Relaxed structures: amorphous SiO2/HfO2 with an oxide layer of 50% Ba and 50% Be

Each slab has the added oxide between SiO2 below and HfO2 above. Learned potentials melted, quenched and relaxed it. DFT then relaxed only its middle, for up to 12 steps.

A slab (Ba4Be4Hf24O104Si24), relaxed in r2SCAN:
160
Lattice="10.5 0 0 0 10.5 0 0 0 29" pbc="T T F"
O 7.549 8.555 5.34
O 9.002 6.321 5.521
O 10.416 8.448 5.476
O 5.518 10.246 5.684
O 6.22 2.295 5.871
Si 8.935 7.883 5.881
O 3.552 1.296 5.981
O 8.865 1.651 6.064
O 2.024 6.709 6.133
O 2.268 9.375 6.093
O 0.997 1.225 6.21
O 8.237 4.099 6.331
O 0.493 4.634 6.279
Si 5.123 1.172 6.362
Si 1.264 8.144 6.38
Si 6.49 9.203 6.419
Si 9.44 5.14 6.549
Si 2.34 0.419 6.615
Si 7.66 2.62 6.583
Si 10.136 1.412 7.035
Si 1.809 5.321 7
O 3.163 4.462 7.302
O 5.609 8.139 7.274
O 8.773 8.165 7.489
O 7.305 10.165 7.467
O 9.89 0.076 7.913
O 0.75 8.021 7.929
O 5.156 1.197 7.999
O 9.471 5.821 8.027
O 10.246 2.674 8.063
O 2.434 0.303 8.225
O 7.465 2.416 8.187
Si 8.641 9.618 8.191
O 1.423 5.681 8.553
O 5.323 3.706 8.7
Si 4.047 4.688 8.694
O 4.529 6.225 8.706
Si 0.167 6.698 8.726
Si 5.025 7.752 8.75
Si 6.013 2.256 8.896
O 3.753 8.69 9.166
Si 2.846 9.989 9.561
Si 10.449 2.574 9.687
O 6.196 7.992 9.827
O 8.5 9.44 9.776
O 1.558 2.73 9.856
O 3.378 4.492 10.167
O 10.236 7.142 10.184
Be 0.248 10.383 10.199
O 1.463 9.582 10.274
O 10.084 1.168 10.389
O 6.301 1.847 10.422
O 9.7 3.784 10.444
O 3.723 0.401 10.578
Si 7.298 8.785 10.694
Si 2.335 3.576 10.987
O 6.616 9.965 11.509
O 8.018 7.695 11.609
Si 9.551 7.177 11.654
Si 6.528 1.076 11.848
O 1.276 4.43 11.869
O 3.037 2.547 12.014
Si 10.128 4.252 11.967
Si 3.591 1.01 12.107
O 9.512 5.705 12.245
O 10.386 8.229 12.546
O 5.119 1.163 12.68
O 7.68 1.459 12.867
Ba 3.648 8.037 12.936
O 2.714 0.081 13.029
O 9.68 3.227 13.077
Be 8.246 2.799 13.768
O 7.1 3.898 13.788
Ba 0.416 1.059 13.853
Si 0.19 8.029 14.166
O 5.732 6.246 14.271
O 1.678 7.455 14.358
O 5.271 8.864 14.571
Si 6.073 4.711 14.663
O 9.529 7.007 14.729
Be 6.012 7.624 14.94
O 4.68 3.862 14.962
O 0.048 9.395 14.984
Ba 6.448 0.477 15.182
O 8.689 2.169 15.274
O 2.108 1.802 16.162
Hf 3.254 3.442 16.245
O 2.016 4.891 16.229
O 6.835 4.909 16.182
Hf 8.607 6.242 16.217
O 7.089 7.754 16.156
Be 9.325 3.063 16.264
O 9.654 4.563 16.306
Ba 1.753 8.26 16.807
O 10.151 6.686 17.606
O 10.144 2.752 17.726
O 4.744 3.303 17.669
Hf 0.754 4.813 17.769
O 5.483 9.837 17.756
O 0.268 10.241 17.842
O 5 6.621 17.916
Hf 1.26 1.435 17.982
Hf 6.463 8.129 18.032
Hf 6.137 4.814 18.099
O 7.628 6.264 18.359
O 2.176 3.353 18.455
O 2.12 6.036 18.724
O 2.986 0.999 18.93
O 7.433 3.72 19.011
O 8.203 8.609 18.961
O 3.033 8.616 19.105
O 8.209 1.032 19.235
Hf 9.304 6.792 19.445
Hf 4.378 10.073 19.396
Hf 9.534 10.082 19.405
Hf 9.033 2.773 19.488
Hf 3.926 2.856 19.484
Hf 3.717 6.786 19.482
O 10.181 4.848 19.716
O 4.898 4.776 19.872
O 0.215 1.368 19.953
O 5.232 1.405 19.996
O 0.029 8.286 19.999
O 5.447 8.283 19.966
O 4.066 3.074 21.588
O 9.318 3.077 21.578
O 4.067 6.571 21.587
O 9.319 6.57 21.578
O 4.071 10.071 21.586
O 9.322 10.069 21.578
O 1.346 3.065 21.78
O 6.593 3.07 21.783
O 1.346 6.565 21.782
O 6.595 6.568 21.783
O 1.348 10.066 21.777
O 6.596 10.068 21.779
Hf 0.236 1.315 22.062
Hf 5.483 1.318 22.072
Hf 0.232 4.816 22.065
Hf 5.481 4.819 22.073
Hf 0.235 8.315 22.062
Hf 5.484 8.319 22.071
Hf 2.816 3.064 23.172
Hf 8.071 3.069 23.165
Hf 2.818 6.565 23.172
Hf 8.072 6.567 23.166
Hf 2.818 10.065 23.169
Hf 8.072 10.067 23.163
O 4.114 1.318 23.543
O 9.366 1.321 23.532
O 4.111 4.819 23.546
O 9.364 4.821 23.539
O 4.113 8.317 23.543
O 9.366 8.317 23.534
O 1.671 1.313 23.593
O 6.926 1.318 23.593
O 1.67 4.813 23.595
O 6.924 4.818 23.596
O 1.671 8.317 23.593
O 6.925 8.32 23.594

A slab (Ba4Be4Hf24O104Si24), relaxed in r2SCAN:
160
Lattice="10.5 0 0 0 10.5 0 0 0 29" pbc="T T F"
O 5.884 4.93 5.428
O 6.747 2.186 5.515
O 7.482 9.965 5.581
O 4.007 6.961 5.713
O 6.456 7.503 5.726
O 4.28 2.982 5.877
O 2.08 8.963 5.921
O 2.395 1.121 5.997
Si 5.82 3.424 6.084
O 1.711 3.65 6.081
O 1.597 6.34 6.05
Si 5.43 6.338 6.156
Si 7.099 0.85 6.381
Si 2.645 7.499 6.402
O 8.898 7.745 6.439
Si 7.484 8.54 6.393
Si 2.865 2.581 6.518
O 9.919 5.189 6.5
Si 1.023 4.974 6.692
Si 1.762 10.338 6.751
O 0.201 0.15 7.081
O 5.765 0.5 7.281
Si 9.241 6.435 7.329
O 8.332 1.097 7.401
O 6.34 3.605 7.625
O 5.428 6.012 7.771
O 7.07 8.876 7.941
O 7.943 5.783 8.021
O 2.886 7.628 8.007
O 3.097 2.569 8.117
Si 9.657 0.679 8.211
O 2.472 10.2 8.195
O 1.308 4.886 8.294
Si 6.574 5.019 8.408
O 10.321 6.966 8.451
Si 6.027 9.979 8.531
Si 3.154 8.936 8.929
O 10.076 2.051 9.006
O 4.735 9.194 9.059
Si 0.679 5.902 9.445
O 9.946 9.968 9.361
Si 3.249 2.711 9.69
O 6.487 0.257 9.873
O 6.582 4.908 9.981
O 4.034 1.374 10.195
O 4.166 3.944 10.244
O 2.142 9.061 10.264
Si 0.343 2.154 10.447
O 1.797 2.9 10.384
O 10.039 5.13 10.354
O 1.814 6.456 10.362
Si 0.599 9.693 10.534
Si 5.497 1.093 10.865
Si 5.659 4.003 10.913
O 6.259 2.518 11.04
O 0.798 0.72 11.094
O 9.909 2.854 11.559
Si 9.835 4.504 11.847
O 10.491 8.863 11.791
Ba 3.39 6.877 12.129
O 5.176 0.389 12.275
O 5.6 4.849 12.28
O 8.458 4.937 12.553
O 0.585 4.717 12.845
Si 0.001 8.263 13.314
Ba 2.164 2.568 13.498
O 4.962 2.666 13.45
O 1.172 7.164 13.524
O 6.083 7.322 13.466
Si 4.907 4.275 13.663
O 3.429 4.812 13.702
Si 5.432 1.111 13.762
O 9.097 7.528 13.788
Be 0.629 5.769 13.942
Hf 7.474 6.154 13.891
O 6.895 0.725 14.194
O 0.095 9.31 14.555
Ba 9.181 0.997 14.836
O 5.959 4.73 14.813
O 4.35 0.641 14.871
O 0.425 2.861 15.22
O 10.405 5.563 15.33
Ba 5.822 8.925 15.52
O 7.81 6.669 15.834
O 3.266 2.823 15.927
Si 10.205 4.066 15.988
Hf 9.635 7.934 15.995
Be 4.415 1.692 16.16
Be 5.718 3.987 16.157
O 8.654 3.606 16.262
O 5.837 2.502 16.425
O 8.481 9.434 16.465
O 3.829 8.424 17.345
O 0.812 8.459 17.331
O 0.616 4.122 17.415
Hf 2.206 2.679 17.511
O 6.005 4.713 17.503
O 1.18 0.902 17.633
O 3.895 0.889 17.557
Hf 7.408 2.828 17.839
Hf 7.394 6.264 17.848
O 6.399 7.954 17.812
O 7.011 0.729 17.907
O 9.22 7.103 17.904
Hf 2.558 9.75 17.946
Be 8.001 9.983 17.913
O 9.151 2.234 18.661
O 3.507 3.336 18.793
O 8.376 4.635 18.756
O 9.164 9.757 18.963
Hf 4.899 7.988 19.149
Hf 10.469 8.026 19.133
Hf 5.304 0.752 19.172
Hf 10.401 0.867 19.245
O 3.795 6.294 19.235
Hf 10.25 4.335 19.27
Hf 4.827 4.681 19.299
O 3.791 9.758 19.526
O 6.187 2.697 19.571
O 0.987 2.694 19.706
O 0.649 6.133 19.658
O 6.36 6.21 19.707
O 1.191 9.648 19.672
O 6.286 9.641 19.773
O 5.107 0.939 21.348
O 10.356 0.942 21.346
O 5.105 7.929 21.343
O 10.354 7.928 21.346
O 5.103 4.429 21.35
O 10.352 4.429 21.356
O 2.381 0.932 21.537
O 7.631 0.936 21.544
O 2.377 7.926 21.534
O 7.628 7.934 21.541
O 2.377 4.428 21.55
O 7.628 4.433 21.553
Hf 1.261 2.679 21.836
Hf 6.513 2.683 21.838
Hf 1.26 6.177 21.835
Hf 6.513 6.182 21.833
Hf 1.265 9.68 21.823
Hf 6.515 9.684 21.831
Hf 3.847 0.929 22.927
Hf 9.1 0.933 22.931
Hf 3.848 4.427 22.933
Hf 9.096 4.432 22.939
Hf 3.845 7.927 22.923
Hf 9.097 7.932 22.928
O 5.136 2.681 23.307
O 10.389 2.679 23.31
O 5.136 6.181 23.299
O 10.387 6.184 23.307
O 2.698 9.677 23.348
O 5.136 9.68 23.295
O 10.388 9.684 23.29
O 2.697 2.675 23.362
O 7.949 2.682 23.367
O 2.698 6.182 23.359
O 7.947 6.187 23.361
O 7.949 9.683 23.359

A slab (Ba4Be4Hf24O104Si24), relaxed in r2SCAN:
160
Lattice="10.5 0 0 0 10.5 0 0 0 29" pbc="T T F"
O 0.84 8.941 5.364
O 9.098 7.178 5.607
O 3.725 9.862 5.627
O 5.346 7.885 5.683
O 6.382 10.398 5.818
O 1.665 0.791 5.931
O 8.989 4.465 5.869
O 8.192 1.866 6.024
O 2.261 3.598 6.095
O 4.191 5.452 6.06
O 6.791 5.821 6.084
Si 9.937 8.491 6.143
Si 2.143 9.735 6.068
O 8.937 9.77 6.233
Si 5.168 9.394 6.251
Si 8.383 5.905 6.353
Si 7.77 0.373 6.532
Si 5.375 6.476 6.482
Si 1.586 2.216 6.693
Si 9.028 3.075 6.721
O 0.037 2.566 6.899
Si 2.922 4.879 6.887
O 1.899 6.135 7.126
O 2.336 8.826 7.429
O 10.449 7.977 7.598
Si 1.474 7.513 7.906
O 5.347 9.317 7.88
O 8.534 5.994 7.978
O 7.542 0.557 8.127
O 2.355 1.893 8.08
O 5.153 6.781 8.079
O 8.458 3.424 8.219
O 3.437 4.273 8.318
Si 5.214 8.133 8.994
Si 2.932 2.97 9.133
Si 8.52 4.809 9.089
O 1.58 7.274 9.5
Si 7.238 10.242 9.539
O 6.716 8.658 9.626
O 4.166 2.278 9.894
O 9.888 4.89 9.962
O 7.284 5.001 10.124
O 1.768 3.321 10.181
O 4.17 8.052 10.177
O 6.094 0.577 10.312
O 8.604 0.002 10.369
O 0.225 9.16 10.737
Si 4.723 1.149 10.888
Si 1.072 7.815 10.932
O 3.653 10.433 11.108
O 0.33 1.345 11.248
Si 9.932 10.48 11.269
Si 10.071 5.144 11.543
Si 3.752 8.867 11.52
Si 1.266 2.656 11.582
Si 7.253 4.594 11.735
O 7.453 3.022 11.819
O 0.377 6.574 11.752
O 2.299 8.244 11.918
O 0.382 3.905 12.243
O 5.101 1.808 12.332
O 8.662 5.311 12.31
O 2.514 2.336 12.507
Be 6.693 2.004 12.593
O 5.996 5.075 12.609
O 4.649 8.624 12.796
O 9.537 10.209 12.813
Be 3.917 2.533 13.09
O 7.222 8.977 13.165
O 7.443 1.174 13.603
Si 8.12 10.235 13.634
Si 5.822 8.644 13.976
O 4.25 3.252 14.376
Hf 5.373 5.202 14.553
O 5.845 7.166 14.604
Ba 0.833 6.631 14.67
O 5.477 9.842 14.961
Ba 2.981 10.082 15.242
O 8.562 10.053 15.167
O 1.714 1.833 15.366
O 3.502 5.494 15.352
Ba 9.702 2.545 15.495
Hf 2.663 3.483 15.728
O 6.629 4.453 15.769
O 0.932 4.502 16.065
O 2.481 7.779 16.153
O 10.449 8.533 16.255
Si 9.254 9.558 16.536
Be 3.446 6.551 16.579
Ba 6.388 1.075 16.951
Be 7.337 4.62 17.132
O 9.701 0.481 17.194
O 4.806 6.682 17.452
O 8.007 9.138 17.524
O 2.995 3.17 17.622
O 8.101 3.296 17.563
O 7.541 6.069 17.787
O 5.21 9.487 17.767
O 2.422 9.951 17.817
O 2.497 6.067 17.877
Hf 1.388 7.973 17.924
O 0.291 2.676 18.064
Hf 6.286 7.831 18.115
O 10.489 6.458 18.229
Hf 1.063 4.597 18.277
Hf 0.927 0.789 18.509
O 0.115 9.277 18.893
O 4.816 1.185 19.069
Hf 3.915 9.827 19.281
Hf 8.952 2.796 19.364
O 4.941 4.498 19.385
Hf 8.787 6.041 19.395
Hf 3.91 6.197 19.388
Hf 3.862 2.876 19.46
Hf 8.801 9.902 19.462
O 7.609 1.026 19.664
O 10.121 4.476 19.666
O 5.109 7.888 19.739
O 2.496 8.011 19.695
O 7.838 7.976 19.794
O 10.069 1.032 19.904
O 2.397 1.069 19.871
O 7.684 4.439 19.939
O 2.359 4.474 19.877
O 3.555 2.752 21.514
O 8.803 2.763 21.505
O 8.807 6.249 21.505
O 3.557 6.258 21.512
O 3.553 9.755 21.513
O 8.801 9.751 21.504
O 1.029 2.757 21.699
O 6.277 2.757 21.7
O 1.032 6.257 21.704
O 6.28 6.255 21.698
O 1.027 9.757 21.699
O 6.276 9.757 21.701
Hf 2.146 1.006 21.995
Hf 7.393 1.006 21.988
Hf 2.149 4.506 21.996
Hf 7.4 4.506 21.99
Hf 2.148 8.007 21.997
Hf 7.396 8.006 21.987
Hf 4.814 2.754 23.095
Hf 10.062 2.755 23.089
Hf 4.817 6.254 23.093
Hf 10.061 6.253 23.091
Hf 4.811 9.754 23.096
Hf 10.06 9.754 23.088
O 0.71 1.005 23.517
O 3.52 1.004 23.467
O 5.963 1.006 23.52
O 8.77 1.007 23.453
O 0.714 4.504 23.519
O 3.526 4.507 23.465
O 5.967 4.505 23.518
O 8.773 4.508 23.466
O 0.712 8.007 23.521
O 3.523 8.007 23.469
O 5.965 8.004 23.517
O 8.771 8.003 23.457

A slab (Ba4Be4Hf24O104Si24), relaxed in r2SCAN:
160
Lattice="10.5 0 0 0 10.5 0 0 0 29" pbc="T T F"
O 9.739 0.756 5.392
O 1.187 9.284 5.522
O 9.006 8.667 5.72
O 8.738 3.546 5.819
O 8.251 6.157 5.803
Si 10.173 9.781 5.978
O 3.973 8.956 6.121
O 6.047 0.08 6.237
O 2.245 6.961 6.179
Si 9.345 2.083 6.303
O 5.645 2.652 6.328
O 3.972 4.904 6.328
O 6.487 8.022 6.39
Si 2.411 8.58 6.394
Si 8.047 7.609 6.517
Si 8.325 4.835 6.74
O 3.032 2.526 6.846
Si 5.438 9.182 6.796
Si 6.451 1.424 7.041
O 0.265 2.458 6.969
Si 4.377 3.445 6.96
Si 2.793 5.747 7.107
O 8.058 1.578 7.163
Si 1.647 2.975 7.601
O 1.712 4.614 7.579
O 6.914 4.845 7.587
O 10.213 9.863 7.599
O 9.506 5.06 7.853
O 2.159 9.079 7.929
O 8.411 7.379 8.126
O 3.34 6.514 8.42
O 5.422 9.258 8.44
O 4.755 3.789 8.52
O 0.404 7.352 8.523
Si 0.667 8.96 8.543
O 5.941 1.275 8.573
Si 9.608 6.411 8.751
O 1.731 2.239 9.03
Si 6.05 4.673 8.968
Si 5.413 0.023 9.473
O 5.537 6.001 9.753
O 7.051 3.876 9.927
Si 3.937 6.451 9.912
O 9.982 1.335 10.142
O 0.525 9.385 10.075
O 4.047 0.501 10.219
O 9.446 5.99 10.308
Si 0.804 2.164 10.353
Be 9.948 10.377 10.489
O 4.086 7.882 10.734
O 6.414 10.057 10.664
O 0.416 3.701 10.783
O 3.063 5.455 10.781
O 1.77 1.401 11.442
O 7.594 1.773 11.386
Si 7.276 3.324 11.42
Si 9.95 4.825 11.389
O 8.879 9.841 11.473
Si 3.26 0.797 11.612
Si 7.523 0.196 11.669
O 8.535 4.211 11.967
O 5.934 3.651 12.245
Be 2.813 5.588 12.244
Ba 7.151 7.051 12.273
Si 3.716 8.272 12.282
O 3.105 9.8 12.342
O 4.007 1.918 12.532
O 0.135 5.652 12.583
O 2.685 7.098 12.845
Ba 0.272 8.333 13.076
Si 4.633 3.307 13.159
O 3.625 4.635 13.215
O 7.035 10.474 13.186
O 4.907 8.018 13.34
Be 9.891 5.262 13.95
O 6.075 5.685 14.056
O 8.97 1.563 14.203
O 8.726 6.2 14.315
Si 7.962 0.296 14.511
O 10.329 3.902 14.522
Hf 4.262 6.371 14.57
O 4.961 3.048 14.704
O 8.836 9.444 14.719
Si 9.27 2.877 15.173
O 7.834 3.674 15.311
O 0.523 7.639 15.563
O 6.931 0.756 15.66
Hf 7.28 5.694 15.692
O 2.673 5.888 15.666
Ba 2.172 3.104 16.1
Hf 6.202 2.57 16.234
O 5.346 6.536 16.258
Hf 9.489 8.501 16.462
O 9.78 2.379 16.605
O 8.058 7.175 16.841
O 4.687 1.863 17.206
Hf 1.41 6.557 17.168
O 9.551 10.323 17.325
O 6.514 4.41 17.401
Be 9.157 1.377 17.682
O 0.57 4.863 17.716
O 4.225 9.722 17.757
O 3.595 4.273 17.863
O 7.396 1.792 18.004
Hf 4.835 5.801 18.114
O 0.16 8.057 18.111
O 3.025 7.001 18.254
Hf 5.63 0.451 18.389
O 1.914 2.212 18.592
O 9.925 1.575 19.081
Hf 0.065 10.066 19.163
Hf 0.3 3.431 19.253
O 5.39 7.26 19.254
Hf 3.795 8.618 19.346
Hf 3.507 3.043 19.398
Hf 7.003 3.288 19.432
Ba 8.084 7.167 19.558
O 5.335 1.971 19.669
O 8.809 4.243 19.759
O 5.462 4.546 19.82
O 1.981 9.655 19.837
O 1.959 4.307 20.011
O 8.909 9.582 19.951
O 5.405 9.798 19.963
O 3.683 8.412 21.549
O 0.148 3.16 21.554
O 3.673 3.161 21.556
O 7.161 3.158 21.559
O 0.163 8.411 21.552
O 7.173 8.409 21.554
O 0.164 0.438 21.745
O 3.668 0.44 21.743
O 7.167 0.44 21.752
O 0.165 5.686 21.752
O 3.671 5.687 21.753
O 7.167 5.689 21.758
Hf 1.915 4.58 22.037
Hf 5.418 4.574 22.045
Hf 8.913 4.574 22.043
Hf 1.917 9.829 22.029
Hf 5.419 9.825 22.033
Hf 8.915 9.824 22.035
Hf 0.16 1.912 23.137
Hf 3.665 1.91 23.138
Hf 7.163 1.911 23.145
Hf 0.169 7.163 23.138
Hf 3.674 7.165 23.137
Hf 7.171 7.165 23.144
O 1.907 3.21 23.504
O 5.412 3.208 23.522
O 8.906 3.208 23.52
O 1.924 8.463 23.501
O 5.424 8.462 23.512
O 8.919 8.461 23.515
O 1.914 0.77 23.555
O 5.41 0.765 23.56
O 8.915 0.765 23.562
O 1.92 6.024 23.561
O 5.418 6.02 23.569
O 8.922 6.018 23.567

A slab (Ba4Be4Hf24O104Si24), relaxed in r2SCAN:
160
Lattice="10.5 0 0 0 10.5 0 0 0 28" pbc="T T F"
O 8.508 2.124 5.046
O 0.157 7.94 5.013
O 2.84 7.321 5.096
O 8 7.351 5.057
O 0.565 1.267 5.2
O 2.162 9.77 5.21
O 5.884 2.443 5.285
O 5.411 6.386 5.261
O 3.276 1.653 5.417
O 7.429 4.682 5.414
O 9.048 9.944 5.412
Si 1.643 8.293 5.593
Si 9.534 1 5.679
Si 7.337 3.072 5.719
Si 6.974 6.236 5.732
Si 9.2 8.319 5.663
Si 1.981 0.748 5.826
Si 3.934 6.487 5.955
Si 4.66 1.943 6.235
O 3.195 5.057 6.18
O 4.979 0.571 7.051
O 1.437 8.235 7.19
O 9.583 1.3 7.282
O 7.467 2.858 7.327
O 4.41 3.12 7.324
O 7.012 6.582 7.334
O 9.196 7.953 7.266
O 4.149 7.168 7.397
O 1.915 0.639 7.471
Si 3.121 4.091 7.468
O 1.792 3.168 7.6
O 7.395 0.229 7.897
Si 8.22 1.629 8.085
Si 5.835 0.018 8.304
Si 8.152 7.243 8.294
Si 1.863 1.843 8.563
O 5.424 9.033 8.582
Si 4.198 8.046 8.72
Si 1.411 8.256 8.757
O 3.48 4.82 8.911
O 8.869 5.892 8.973
O 2.865 8.88 9.164
O 1.361 6.715 9.25
O 5.685 1.05 9.54
O 7.632 8.104 9.539
O 0.198 9.01 9.524
O 0.637 1.615 9.638
O 3.119 1.819 9.586
O 8.46 1.969 9.603
O 4.473 7.071 9.943
Si 4.039 5.527 10.277
Si 9.006 5.448 10.53
Si 1.252 6.254 10.804
O 0.086 5.151 10.906
Si 5.973 0.665 11.086
Si 8.318 2.481 11.106
O 8.253 4.093 11.074
Si 0.011 8.929 11.145
Si 0.577 1.333 11.243
Si 3.406 1.859 11.202
O 5.27 5.177 11.219
Si 7.6 8.208 11.214
O 6.694 9.769 11.172
O 2.701 5.728 11.263
O 8.495 6.655 11.423
O 4.401 0.593 11.648
O 4.118 3.122 11.713
O 0.88 7.629 11.655
O 9.007 9.036 11.676
O 0.695 10.27 11.734
O 6.969 1.82 11.754
O 9.696 1.961 11.843
O 1.94 1.839 11.948
Be 4.807 4.253 12.351
O 6.626 7.768 12.422
Ba 4.279 8.232 12.598
O 4.946 4.585 13.828
Ba 7.319 5.694 13.754
Ba 7.997 9.928 14.237
O 2.021 4.342 14.414
O 5.261 10.092 14.388
Ba 2.33 0.158 14.812
O 8.621 3.668 14.811
Be 5.389 1.043 14.911
O 4.113 1.92 14.962
Hf 0.148 3.76 15.216
O 7.482 7.713 15.204
O 3.918 7.973 15.153
O 6.806 1.462 15.345
Hf 3.935 3.836 15.302
O 0.304 1.795 15.367
Be 1.958 5.59 15.368
Be 5.047 8.972 15.404
O 0.484 5.987 15.623
O 3.155 5.58 16.36
Hf 7.655 2.792 16.459
O 5.695 3.726 16.612
O 1.753 3.447 16.847
O 9.296 8.912 16.817
O 5.528 8.848 16.857
O 9.626 3.62 17.002
O 1.922 8.262 16.981
Hf 7.251 7.765 17.139
O 2.126 0.636 17.205
Hf 0.108 7.327 17.166
Hf 3.997 7.432 17.252
O 8.765 1.24 17.469
Hf 0.48 1.887 17.498
O 5.882 6.339 17.485
O 8.748 6.346 17.62
Hf 2.279 4.59 18.491
Hf 5.465 4.616 18.496
O 0.641 5.852 18.459
Hf 1.98 9.668 18.541
Hf 9.368 4.748 18.625
Hf 9.118 10.005 18.556
O 7.448 3.786 18.669
O 3.791 5.909 18.74
O 3.903 3.362 18.942
O 3.668 8.624 18.906
O 7.591 8.732 18.943
O 0.351 0.521 18.954
O 0.248 8.526 18.966
O 0.465 3.324 19.071
O 2.145 4.545 20.656
O 9.144 4.546 20.651
O 5.642 4.552 20.653
O 2.146 9.794 20.655
O 5.643 9.801 20.651
O 9.14 9.797 20.652
O 2.143 2.016 20.847
O 5.643 2.024 20.846
O 9.144 2.019 20.847
O 2.143 7.266 20.849
O 9.143 7.269 20.842
O 5.643 7.274 20.852
Hf 0.394 3.133 21.137
Hf 3.892 3.137 21.137
Hf 7.394 3.137 21.134
Hf 0.394 8.383 21.134
Hf 3.892 8.386 21.139
Hf 7.394 8.388 21.135
Hf 2.143 0.547 22.239
Hf 9.142 0.548 22.237
Hf 5.643 0.551 22.236
Hf 2.142 5.797 22.241
Hf 5.642 5.8 22.24
Hf 9.143 5.799 22.234
O 0.393 4.503 22.608
O 3.894 4.505 22.612
O 7.393 4.505 22.608
O 0.391 9.753 22.606
O 3.894 9.755 22.612
O 7.393 9.755 22.61
O 0.393 1.694 22.666
O 3.892 1.696 22.663
O 7.392 1.698 22.661
O 0.39 6.946 22.663
O 3.891 6.946 22.667
O 7.396 6.948 22.662

A slab (Ba4Be4Hf24O104Si24), relaxed in r2SCAN:
160
Lattice="10.5 0 0 0 10.5 0 0 0 29" pbc="T T F"
O 2.934 7.616 5.315
O 2.021 5.082 5.469
O 2.283 10.496 5.684
O 10.009 3.853 5.834
O 4.697 5.555 5.874
Si 3.159 6.142 5.999
O 1.854 2.555 6.089
O 7.084 4.106 6.09
Si 2.674 8.983 6.197
Si 1.091 3.98 6.267
O 6.705 0.15 6.448
O 9.384 10.019 6.644
Si 2.622 1.268 6.667
O 4.266 1.364 6.655
Si 8.585 3.684 6.681
Si 6.032 5.204 6.764
O 4.204 9.258 6.775
O 8.49 2.088 7.024
O 6.965 6.523 7.017
O 1.292 8.655 7.029
Si 5.177 0.056 7.054
Si 8.154 0.487 7.175
O 9.471 7.399 7.247
Si 10.236 8.835 7.44
O 2.877 6.383 7.587
O 1.141 4.42 7.834
O 8.774 4.814 7.861
Si 8.352 6.4 7.88
O 2.164 1.002 8.227
O 5.543 4.683 8.237
Si 2.068 5.465 8.65
O 5.476 10.496 8.617
O 8.065 0.122 8.753
O 10.206 9.215 9.021
O 3.129 4.422 9.347
O 2.425 9.097 9.356
O 5.066 2.51 9.492
Si 4.708 4.08 9.468
O 8.241 6.6 9.495
Si 2.37 0.198 9.634
O 1.432 6.547 9.645
Si 5.18 0.954 9.908
Si 8.943 9.907 9.87
O 3.869 7.07 10.341
Si 2.384 7.747 10.254
O 3.739 0.497 10.458
O 1.279 0.811 10.606
O 8.019 8.824 10.64
O 5.132 4.758 10.892
Si 8.598 7.342 10.889
O 9.347 0.446 11.009
O 6.192 0.808 11.165
O 10.155 7.461 11.32
Si 4.461 6.109 11.523
O 2.011 8.192 11.734
Si 0.219 0.718 11.815
O 5.688 7.047 12.093
O 8.1 6.589 12.262
Be 0.626 8.5 12.344
Be 10.445 6.36 12.449
O 0.105 2.138 12.549
O 0.203 4.9 12.517
Si 6.262 0.989 12.775
O 3.528 5.91 12.786
O 0.623 10.029 12.823
O 7.573 1.858 13.177
Si 6.794 6.651 13.225
Si 0.135 3.546 13.365
Ba 3.91 8.614 13.367
O 4.936 1.547 13.542
O 0.303 7.396 13.628
O 6.255 10.089 13.609
O 8.746 9.145 13.861
O 9.205 3.634 14.213
Ba 4.231 3.879 14.236
O 6.61 5.388 14.176
O 1.367 3.41 14.405
O 6.564 7.796 14.413
Be 7.334 9.283 14.467
Si 8.136 2.472 14.587
Si 9.72 8.161 14.611
Hf 5.338 0.546 15.505
Ba 1.052 0.914 15.52
O 8.957 1.416 15.524
O 6.792 2.779 15.493
O 8.902 7.109 15.559
Ba 1.134 5.607 15.66
O 0.175 8.815 15.788
O 4.192 9.447 15.851
O 7.169 9.947 15.977
O 3.747 1.683 16.053
Hf 6.635 6.495 16.085
O 4.839 5.491 16.185
O 7.596 4.941 16.834
Be 6.988 3.475 16.941
Hf 8.012 0.826 17.258
O 5.891 1.189 17.374
Hf 9.557 8.296 17.424
O 0.193 3.666 17.542
O 2.582 6.945 17.548
O 2.927 3.79 17.638
O 10.335 6.451 17.752
O 5.254 7.287 17.781
O 7.759 7.473 17.78
Hf 3.601 8.849 17.769
O 9.762 10.458 17.793
O 8.063 2.752 17.865
O 2.179 10.252 17.857
Hf 4.123 2.161 17.964
Hf 4.17 5.491 18.098
Hf 9.078 4.626 18.192
O 5.485 3.8 18.277
O 5.051 9.655 18.916
O 0.243 8.584 19.135
Hf 1.327 3.521 19.171
Hf 6.465 8.072 19.213
Hf 0.78 0.109 19.338
Hf 1.3 6.873 19.265
O 7.554 9.813 19.256
O 2.486 1.814 19.396
O 2.625 5.233 19.541
O 3.037 8.221 19.666
O 10.385 1.88 19.814
O 7.885 4.641 19.805
O 10.469 5.108 19.825
O 4.957 1.812 19.854
O 5.122 5.718 20.216
Hf 6.088 3.767 20.316
Hf 6.129 0.262 20.483
O 7.181 2.118 20.796
O 7.655 7.148 20.785
O 5.649 8.505 21.111
O 2.121 10.314 21.11
O 1.757 3.67 21.235
O 1.975 6.929 21.25
O 10.132 10.289 21.234
Hf 3.333 1.677 21.372
Hf 8.939 1.535 21.524
O 4.381 3.496 21.525
Hf 3.275 5.29 21.549
Hf 8.972 5.357 21.49
O 10.018 7.147 21.488
Hf 3.564 8.714 21.559
O 9.627 3.453 21.729
O 4.56 0.138 21.797
Hf 8.634 8.657 21.895
O 7.631 10.45 21.893
O 7.063 4.87 22.269
Hf 6.189 6.734 22.348
O 4.194 6.881 22.61
Hf 0.94 10.387 22.823
Hf 0.764 3.502 22.929
Hf 0.878 7.04 22.949
O 2.152 1.719 23.035
O 10.148 1.537 23.217
O 2.233 8.765 23.189
O 2.144 5.145 23.258
O 10.168 5.328 23.27
O 7.465 7.861 23.3
O 10.206 8.797 23.373
